Relaxed point defects in Zn2LiGaO4 (Pmn21)

Each is one defect in a periodic cell, named by the atoms that it adds and removes. Nearby atoms may have rearranged, and its site needn't be the most stable one. Unless it was free, the lattice is the bulk crystal's, which may come from another functional.

Ga in place of one O atom (Ga9Li8O31Zn16, charge +5), loosely relaxed in r2SCAN:
64
Lattice="6.4156 5.4975 -5.1152 6.4156 -5.4975 -5.1152 -6.4156 5.4975 -5.1152" pbc="T T T"
O 6.414 4.577 -13.548
Zn 4.848 3.611 -12.876
Zn 7.981 3.611 -12.876
Li 3.292 6.473 -12.771
O 6.417 0.875 -10.871
O 4.832 3.66 -10.906
O 7.998 3.661 -10.907
O 3.354 0.75 -10.833
O 9.479 0.751 -10.832
Zn 1.834 1.824 -10.782
O 3.293 6.398 -10.826
O 1.809 9.156 -10.804
O 1.763 3.748 -10.641
Ga 3.43 4.651 -10.334
Zn 4.866 1.824 -10.192
Zn 7.967 1.825 -10.192
Zn 1.611 7.286 -10.211
Li 6.415 4.263 -10.105
Ga 0 0.859 -8.615
Zn -1.771 3.662 -8.522
Zn 1.768 3.661 -8.525
O 3.357 4.648 -8.468
O 3.2 -0.959 -8.366
O 9.628 -0.961 -8.366
O -1.51 7.204 -8.258
O 1.51 7.204 -8.258
O 4.854 1.803 -8.237
O 7.975 1.802 -8.238
O 6.414 4.662 -8.187
O -0.001 4.498 -8.064
O 6.414 -0.777 -8.043
O -1.307 1.928 -7.827
O 1.305 1.928 -7.826
Li 3.124 0.976 -7.655
Zn 4.798 -1.65 -7.584
Zn 8.031 -1.649 -7.585
Ga 6.415 1.027 -7.618
Zn 4.789 3.646 -7.627
Zn 8.039 3.645 -7.627
Li -3.046 6.302 -7.628
Li 3.047 6.304 -7.627
Ga 0 6.367 -7.594
Ga 0.001 3.064 -6.723
O 6.416 0.988 -5.772
Zn 4.584 -3.672 -5.662
O 3.124 0.901 -5.71
O 4.607 3.659 -5.688
O 6.417 -4.478 -5.506
O 4.652 -1.748 -5.526
O -1.414 3.568 -5.492
O 1.414 3.568 -5.492
Li 6.415 -0.832 -5.3
Ga 2.985 -0.846 -5.22
Li 6.416 4.23 -5.202
Zn 4.805 1.789 -5.095
Ga -3.087 4.524 -5.11
Ga 3.086 4.525 -5.11
Li -0.001 4.75 -4.791
Zn -1.953 1.913 -4.658
Zn 1.953 1.913 -4.657
O 3.056 -0.849 -3.354
O -1.536 1.821 -2.777
O 1.535 1.821 -2.777
Ga -0.001 0.835 -2.396

Ga in place of one O atom (Ga9Li8O31Zn16, charge -1), loosely relaxed in r2SCAN:
64
Lattice="6.4156 5.4975 -5.1152 6.4156 -5.4975 -5.1152 -6.4156 5.4975 -5.1152" pbc="T T T"
O 6.255 4.54 -13.357
Zn 7.954 3.767 -12.821
Li 3.218 6.42 -12.776
Zn 4.709 3.623 -12.69
O 6.379 1.005 -10.887
O 1.61 3.724 -10.945
O 9.665 0.909 -10.789
O 8.069 3.714 -10.834
O 3.105 6.316 -10.847
O 1.657 9.205 -10.777
Zn 1.77 1.724 -10.704
O 4.633 3.666 -10.734
Zn 4.684 1.781 -10.166
Zn 8.024 1.837 -10.245
Li 6.35 4.488 -10.211
Li -0.002 4.59 -10.217
Ga 3.092 4.567 -10.183
Zn 1.583 7.33 -10.161
Li -0.014 10.133 -10.217
O 3.248 -0.978 -8.369
Ga 1.906 1.821 -8.403
O 9.612 -0.897 -8.32
O 6.357 -0.791 -8.266
O 8.002 1.808 -8.261
O 6.396 4.581 -8.274
O 3.235 4.813 -8.349
O -1.573 7.302 -8.3
O -1.528 1.775 -8.219
O 4.965 1.795 -8.204
O -0.007 4.737 -8.23
O 1.489 7.345 -8.201
Zn 7.971 -1.815 -7.813
Zn 4.858 -1.893 -7.665
Zn 4.706 3.699 -7.703
Ga -0.009 0.806 -7.565
Ga 6.516 0.937 -7.642
Zn -1.552 3.661 -7.647
Zn 8.006 3.68 -7.633
Ga -0.061 6.479 -7.628
Li 3.197 6.55 -7.624
Zn 1.635 3.89 -7.488
Li 3.837 0.521 -7.417
O -3.012 6.175 -6.056
O 6.407 -4.558 -5.948
O 6.397 0.955 -5.792
O 4.739 -1.778 -5.7
O -0.115 0.823 -5.656
O 3.21 0.821 -5.682
O -1.691 3.658 -5.674
O 4.711 3.748 -5.715
O 1.637 3.854 -5.482
Zn 1.536 1.866 -5.281
Zn 4.902 -3.67 -5.072
Ga 3.18 -0.952 -5.105
Zn -1.719 1.778 -5.136
Zn 4.8 1.89 -5.128
Ga -3.211 4.599 -5.126
Li -0.083 4.648 -5.095
Ga 3.243 4.665 -5.05
O 3.213 -1.028 -3.273
O -1.56 1.793 -3.166
O 1.509 1.77 -3.213
Li 3.227 0.841 -2.796
Ga -0.04 0.862 -2.69

Ga in place of one O atom (Ga9Li8O31Zn16, charge -3), loosely relaxed in r2SCAN:
64
Lattice="6.4156 5.4975 -5.1152 6.4156 -5.4975 -5.1152 -6.4156 5.4975 -5.1152" pbc="T T T"
O 6.267 4.563 -13.378
Zn 7.977 3.84 -12.783
Li 3.183 6.382 -12.75
Zn 4.726 3.669 -12.657
O 1.618 3.773 -11.045
O 6.333 1.028 -10.856
O 9.663 0.908 -10.813
O 8.091 3.704 -10.794
O 3.114 6.329 -10.831
O 1.653 9.201 -10.771
O 4.624 3.659 -10.706
Zn 1.592 1.809 -10.459
Zn 8.014 1.816 -10.233
Li 6.35 4.494 -10.231
Li 0.025 4.567 -10.221
Ga 3.067 4.566 -10.194
Zn 4.593 1.766 -10.102
Zn 1.615 7.346 -10.111
O 3.294 -1.022 -8.375
O 3.217 4.824 -8.358
O 9.626 -0.899 -8.336
O 6.385 -0.821 -8.271
O 6.377 4.546 -8.299
O -0.058 4.813 -8.251
O -1.598 7.35 -8.252
O -1.682 1.748 -8.226
Ga 2.002 1.799 -8.219
O 5.083 1.78 -8.184
O 8.036 1.784 -8.249
O 1.489 7.388 -8.151
Zn 7.996 -1.904 -7.9
Zn 4.879 -1.912 -7.657
Ga -0.061 0.889 -7.673
Zn -1.53 3.633 -7.667
Zn 4.658 3.646 -7.713
Ga 6.575 0.886 -7.604
Zn 7.989 3.662 -7.633
Ga -0.082 6.529 -7.596
Li 3.21 6.557 -7.637
Zn 1.577 3.944 -7.503
Li 3.8 0.595 -7.425
O -3.155 6.234 -6.012
O 6.454 0.947 -5.752
O 4.78 -1.832 -5.686
O -0.152 0.794 -5.734
O -1.69 3.692 -5.688
O 4.721 3.742 -5.713
O 3.358 0.75 -5.578
Zn 1.613 1.822 -5.58
O 1.616 3.919 -5.483
Zn -1.685 1.797 -5.163
Zn 4.938 -3.709 -5.07
Ga 3.233 -0.998 -5.058
Zn 4.851 1.888 -5.091
Ga -3.217 4.623 -5.127
Li 6.4 4.626 -5.129
Li -0.089 4.665 -5.087
Ga 3.246 4.666 -5.065
O 1.506 1.735 -3.39
O 3.208 -1.038 -3.22
O -1.547 1.776 -3.194
Ga -0.002 0.847 -2.763
Li 3.18 0.864 -2.779
O -0.03 0.883 -0.91

Ga in place of one O atom (Ga9Li8O31Zn16, charge +2, atomic moments summing to 0.7 μB), loosely relaxed in r2SCAN:
64
Lattice="6.4156 5.4975 -5.1152 6.4156 -5.4975 -5.1152 -6.4156 5.4975 -5.1152" pbc="T T T"
O 6.415 4.652 -13.358
Zn 4.817 3.708 -12.76
Zn 8.012 3.706 -12.76
O 6.416 0.919 -10.994
O 3.198 0.853 -10.822
O 9.634 0.853 -10.821
O 4.643 3.73 -10.792
O 8.19 3.729 -10.793
O 3.171 6.343 -10.795
O 1.691 9.238 -10.815
O 1.457 3.803 -10.616
Zn 4.809 1.837 -10.308
Zn 8.022 1.837 -10.309
Zn 1.617 1.777 -10.196
Ga 3.149 4.614 -10.169
Li 6.416 4.574 -10.233
Zn 1.598 7.372 -10.212
Li 0 10.077 -10.21
Ga 0.001 4.186 -9.162
O 3.227 -0.925 -8.322
O 9.603 -0.923 -8.321
O 4.851 1.857 -8.327
O 7.979 1.857 -8.327
O 3.143 4.555 -8.311
O 6.415 4.672 -8.274
O -1.569 1.706 -8.217
O 1.57 1.703 -8.216
O -1.558 7.342 -8.243
O 1.554 7.34 -8.243
O 6.415 -0.782 -8.132
Zn 4.791 -1.862 -7.764
Zn 8.04 -1.862 -7.764
Ga 6.415 1.093 -7.784
Ga -0.003 6.434 -7.76
Zn 4.822 3.718 -7.669
Zn 8.008 3.718 -7.67
Li -3.178 6.415 -7.651
Li 3.176 6.414 -7.651
Ga 0 0.884 -7.619
Li 3.267 0.883 -7.648
Li 9.563 0.885 -7.649
Zn -1.802 3.463 -7.467
Zn 1.8 3.462 -7.468
Li 6.416 -0.725 -6.277
O 6.416 1.065 -5.909
O 6.416 -4.549 -5.764
O 0 0.947 -5.766
O 3.246 0.845 -5.68
O 4.725 3.741 -5.7
O -1.678 3.692 -5.578
O 1.679 3.691 -5.579
O 4.96 -1.695 -5.499
Zn 4.799 -3.721 -5.081
Ga 3.267 -0.884 -5.054
Zn -1.625 1.757 -5.052
Zn 1.626 1.757 -5.052
Zn 4.818 1.875 -5.097
Ga -3.229 4.62 -5.065
Li 0 4.608 -5.086
Ga 3.228 4.62 -5.065
O 3.272 -0.942 -3.196
O -1.534 1.775 -3.072
O 1.532 1.776 -3.073
Ga -0.001 0.893 -2.497

Ga in place of one O atom (Ga9Li8O31Zn16, charge +4, atomic moments summing to 0.6 μB), loosely relaxed in r2SCAN:
64
Lattice="6.4156 5.4975 -5.1152 6.4156 -5.4975 -5.1152 -6.4156 5.4975 -5.1152" pbc="T T T"
O 6.415 4.56 -13.539
Zn 4.845 3.6 -12.859
Zn 7.985 3.601 -12.859
Li 3.298 6.473 -12.752
O 6.416 0.906 -10.852
O 4.826 3.663 -10.887
O 8.005 3.664 -10.887
O 3.329 0.759 -10.829
O 9.502 0.759 -10.829
Zn 1.814 1.843 -10.78
O 3.332 6.424 -10.793
O 1.792 9.159 -10.788
O 1.758 3.771 -10.653
Ga 3.425 4.669 -10.329
Zn 4.846 1.823 -10.18
Zn 7.986 1.823 -10.18
Zn 1.649 7.284 -10.188
Li 6.415 4.333 -10.115
Ga 0 0.838 -8.619
Zn -1.765 3.684 -8.506
Zn 1.764 3.683 -8.507
O 3.364 4.641 -8.461
O 3.181 -0.935 -8.347
O 9.648 -0.936 -8.348
O 4.851 1.792 -8.221
O 7.979 1.791 -8.221
O 6.415 4.645 -8.163
O -1.504 7.19 -8.235
O 1.503 7.191 -8.235
O 6.414 -0.78 -8.042
O 0 4.452 -8.01
O -1.326 1.917 -7.891
O 1.324 1.918 -7.891
Li -3.088 6.329 -7.654
Li 3.088 6.33 -7.654
Zn 4.79 -1.677 -7.629
Zn 8.039 -1.676 -7.629
Li 3.117 0.976 -7.637
Ga 6.415 1.02 -7.599
Zn 4.788 3.637 -7.61
Zn 8.042 3.636 -7.611
Ga 0 6.338 -7.572
Ga 0 2.935 -6.654
O 6.415 1.011 -5.751
Zn 4.602 -3.654 -5.664
O 3.084 0.928 -5.678
O 4.624 3.662 -5.672
O 6.416 -4.502 -5.507
O 4.657 -1.727 -5.538
O -1.454 3.637 -5.517
O 1.454 3.637 -5.517
Li 6.415 -0.82 -5.331
Ga 2.99 -0.828 -5.214
Li 6.416 4.251 -5.213
Zn 4.767 1.788 -5.073
Ga -3.098 4.522 -5.098
Ga 3.097 4.523 -5.098
Zn -1.641 1.827 -4.793
Zn 1.642 1.828 -4.792
Li 0 4.76 -4.816
O 3.05 -0.856 -3.346
O -1.536 1.819 -2.795
O 1.535 1.819 -2.795
Ga -0.001 0.842 -2.416

Ga in place of one O atom (Ga9Li8O31Zn16, charge -2, atomic moments summing to 0.6 μB), loosely relaxed in r2SCAN:
64
Lattice="6.4156 5.4975 -5.1152 6.4156 -5.4975 -5.1152 -6.4156 5.4975 -5.1152" pbc="T T T"
O 6.261 4.533 -13.371
Zn 7.972 3.804 -12.803
Li 3.198 6.4 -12.765
Zn 4.712 3.64 -12.672
O 1.62 3.763 -11.014
O 6.355 1.022 -10.871
O 9.667 0.909 -10.804
O 8.09 3.706 -10.815
O 3.112 6.33 -10.842
O 1.657 9.202 -10.774
O 4.628 3.662 -10.72
Zn 1.672 1.779 -10.535
Zn 8.023 1.823 -10.24
Li 6.353 4.484 -10.22
Li 0.018 4.578 -10.217
Ga 3.08 4.572 -10.198
Zn 4.637 1.776 -10.132
Zn 1.601 7.337 -10.136
O 3.28 -1.02 -8.376
O 3.231 4.827 -8.362
O 9.623 -0.898 -8.33
O 6.374 -0.808 -8.266
Ga 1.944 1.817 -8.276
O 8.021 1.793 -8.256
O 6.39 4.56 -8.287
O -1.591 7.321 -8.276
O -1.613 1.756 -8.221
O 5.034 1.788 -8.197
O -0.038 4.782 -8.238
O 1.488 7.366 -8.176
Zn 7.988 -1.872 -7.867
Zn 4.877 -1.901 -7.651
Zn -1.535 3.641 -7.656
Zn 4.681 3.673 -7.713
Ga -0.055 0.824 -7.611
Ga 6.547 0.908 -7.62
Zn 7.998 3.666 -7.632
Ga -0.075 6.51 -7.611
Li 3.21 6.557 -7.634
Zn 1.611 3.939 -7.492
Li 3.776 0.582 -7.447
O -3.096 6.212 -6.019
O 6.428 0.954 -5.77
O 4.764 -1.81 -5.684
O -0.144 0.796 -5.691
O -1.688 3.678 -5.683
O 4.715 3.743 -5.718
O 3.292 0.778 -5.619
Zn 1.566 1.847 -5.457
O 1.624 3.897 -5.475
Zn 4.929 -3.696 -5.069
Ga 3.214 -0.977 -5.073
Zn -1.7 1.791 -5.15
Zn 4.824 1.887 -5.112
Ga -3.213 4.608 -5.127
Li 6.4 4.63 -5.121
Li -0.085 4.661 -5.088
Ga 3.246 4.667 -5.058
O 1.506 1.75 -3.334
O 3.213 -1.036 -3.238
O -1.548 1.79 -3.182
Li 3.192 0.855 -2.777
Ga -0.014 0.856 -2.736
O -0.019 0.911 -0.883

Ga in place of one Li atom (Ga9Li7O32Zn16, charge +2), loosely relaxed in r2SCAN:
64
Lattice="6.4156 5.4975 -5.1152 6.4156 -5.4975 -5.1152 -6.4156 5.4975 -5.1152" pbc="T T T"
O 6.417 4.661 -13.394
Zn 4.829 3.683 -12.799
Zn 8.006 3.684 -12.799
O 6.419 0.915 -10.914
O 3.212 0.844 -10.834
O 9.625 0.844 -10.834
O 4.701 3.681 -10.825
O 8.137 3.681 -10.825
O 1.576 3.762 -10.779
O 3.194 6.333 -10.836
O 1.679 9.212 -10.823
Li 6.419 4.564 -10.258
Zn 1.62 1.757 -10.221
Zn 4.803 1.812 -10.22
Zn 8.035 1.813 -10.22
Ga 3.239 4.606 -10.212
Zn 1.666 7.372 -10.213
O 3.206 -0.936 -8.367
O 9.63 -0.936 -8.366
O 3.187 4.555 -8.369
O 0.002 4.671 -8.376
O -1.514 1.807 -8.264
O 1.519 1.808 -8.265
O 6.417 4.662 -8.293
O -1.522 7.284 -8.261
O 1.527 7.284 -8.261
O 6.418 -0.847 -8.193
O 4.889 1.801 -8.237
O 7.947 1.801 -8.237
Zn 4.796 -1.846 -7.753
Zn 8.039 -1.847 -7.753
Ga 0.002 0.904 -7.665
Li 3.206 0.915 -7.687
Ga 6.418 0.93 -7.714
Li 9.629 0.915 -7.687
Zn 4.827 3.697 -7.683
Zn 8.008 3.698 -7.684
Li 3.206 6.408 -7.678
Zn -1.639 3.639 -7.62
Zn 1.643 3.64 -7.62
Ga 0.002 6.453 -7.638
O 6.419 -4.531 -5.825
O 6.419 0.849 -5.775
O 0.004 0.929 -5.813
O 4.844 -1.737 -5.664
O 3.229 0.836 -5.722
O -1.668 3.706 -5.676
O 1.674 3.706 -5.676
O 4.742 3.714 -5.707
Zn 4.801 -3.743 -5.104
Ga 3.183 -0.89 -5.096
Ga 6.418 -0.901 -5.132
Zn -1.602 1.805 -5.121
Zn 1.609 1.804 -5.122
Zn 4.758 1.874 -5.099
Ga -3.208 4.595 -5.113
Li 0.003 4.573 -5.085
Ga 3.213 4.594 -5.112
Li 6.418 4.596 -5.131
O 3.233 -0.943 -3.254
O -1.536 1.783 -3.141
O 1.54 1.783 -3.141
Ga 0.002 0.907 -2.569
Li 3.214 0.911 -2.564

Ga in place of one Li atom (Ga9Li7O32Zn16, charge +1, atomic moments summing to 0.6 μB), relaxed in r2SCAN:
64
Lattice="6.4156 5.4975 -5.1152 6.4156 -5.4975 -5.1152 -6.4156 5.4975 -5.1152" pbc="T T T"
O 6.417 4.666 -13.397
Zn 4.829 3.688 -12.794
Zn 8.007 3.689 -12.795
O 6.419 0.915 -10.907
O 3.212 0.842 -10.841
O 9.625 0.841 -10.84
O 1.599 3.747 -10.791
O 4.717 3.688 -10.819
O 8.12 3.688 -10.82
O 3.2 6.335 -10.84
O 1.677 9.208 -10.819
Li 6.418 4.571 -10.251
Zn 1.618 1.761 -10.22
Zn 4.8 1.814 -10.222
Zn 8.037 1.815 -10.223
Ga 3.24 4.605 -10.212
Zn 1.66 7.36 -10.213
O 3.204 -0.929 -8.368
O 9.631 -0.929 -8.367
O 3.195 4.561 -8.364
O 0.002 4.669 -8.353
O -1.522 1.803 -8.259
O 1.527 1.803 -8.259
O 6.417 4.662 -8.292
O -1.525 7.291 -8.255
O 1.53 7.291 -8.255
O 6.418 -0.846 -8.223
O 4.885 1.801 -8.24
O 7.951 1.801 -8.24
Zn 4.799 -1.842 -7.75
Zn 8.037 -1.842 -7.749
Ga 0.002 0.91 -7.665
Li 3.21 0.913 -7.686
Ga 6.419 0.925 -7.717
Li 9.626 0.913 -7.686
Zn 4.828 3.694 -7.679
Zn 8.007 3.694 -7.68
Li 3.206 6.411 -7.68
Zn -1.637 3.645 -7.625
Zn 1.641 3.645 -7.624
Ga 0.002 6.452 -7.636
O 6.418 -4.55 -5.82
O 0.003 0.925 -5.81
O 6.419 0.858 -5.785
O 4.822 -1.75 -5.676
O 3.222 0.837 -5.725
O -1.667 3.706 -5.675
O 1.673 3.705 -5.675
O 4.744 3.711 -5.703
Zn 4.802 -3.737 -5.104
Ga 3.181 -0.893 -5.097
Ga 6.418 -0.912 -5.13
Zn -1.601 1.807 -5.121
Zn 1.608 1.806 -5.121
Zn 4.762 1.863 -5.099
Ga -3.208 4.594 -5.114
Li 0.003 4.575 -5.104
Ga 3.214 4.594 -5.113
Li 6.418 4.588 -5.129
O 3.225 -0.936 -3.25
O -1.536 1.781 -3.142
O 1.54 1.782 -3.141
Ga 0.002 0.909 -2.564
Li 3.214 0.914 -2.565

Ga in place of one Zn atom (Ga9Li8O32Zn15, charge +1), loosely relaxed in r2SCAN:
64
Lattice="6.4156 5.4975 -5.1152 6.4156 -5.4975 -5.1152 -6.4156 5.4975 -5.1152" pbc="T T T"
O 6.424 4.666 -13.394
Zn 4.83 3.67 -12.803
Zn 8.009 3.665 -12.779
O 6.41 0.928 -10.934
O 9.637 0.827 -10.836
O 3.121 0.89 -10.774
O 1.702 3.595 -10.79
O 4.738 3.697 -10.823
O 8.096 3.699 -10.807
O 3.199 6.32 -10.829
O 1.672 9.211 -10.822
Ga 1.603 1.821 -10.238
Zn 4.838 1.83 -10.228
Zn 8.03 1.811 -10.241
Ga 3.231 4.583 -10.218
Li 6.422 4.588 -10.24
Zn 1.607 7.326 -10.234
O 3.197 -0.932 -8.365
O 9.627 -0.942 -8.361
O 1.509 1.804 -8.373
O 3.209 4.536 -8.369
O 6.414 -0.841 -8.261
O -1.525 1.802 -8.259
O 4.882 1.788 -8.26
O 7.94 1.79 -8.265
O 0.007 4.653 -8.281
O 6.41 4.668 -8.256
O -1.531 7.284 -8.252
O 1.531 7.289 -8.259
Zn 4.81 -1.812 -7.671
Zn 8.01 -1.806 -7.71
Ga -0.019 0.905 -7.67
Li 3.22 0.908 -7.677
Ga 6.416 0.913 -7.669
Li 9.617 0.917 -7.687
Zn -1.598 3.689 -7.681
Zn 1.594 3.703 -7.654
Zn 4.824 3.665 -7.664
Zn 8.013 3.668 -7.689
Ga 0.003 6.406 -7.679
Li 3.207 6.406 -7.689
O 6.494 -4.489 -5.791
O 6.422 0.931 -5.811
O 0.008 0.965 -5.821
O 4.737 -1.795 -5.696
O 3.205 0.837 -5.721
O -1.696 3.725 -5.7
O 1.686 3.692 -5.696
O 4.745 3.703 -5.691
Zn 4.775 -3.664 -5.11
Ga 3.206 -0.911 -5.109
Li 6.405 -0.904 -5.128
Zn -1.622 1.833 -5.125
Zn 1.627 1.816 -5.102
Zn 4.807 1.812 -5.118
Ga -3.225 4.574 -5.099
Li -0.002 4.58 -5.122
Ga 3.215 4.58 -5.107
Li 6.412 4.563 -5.125
O 3.205 -0.932 -3.248
O -1.524 1.798 -3.139
O 1.54 1.796 -3.118
Ga 0.001 0.919 -2.576
Li 3.212 0.912 -2.583
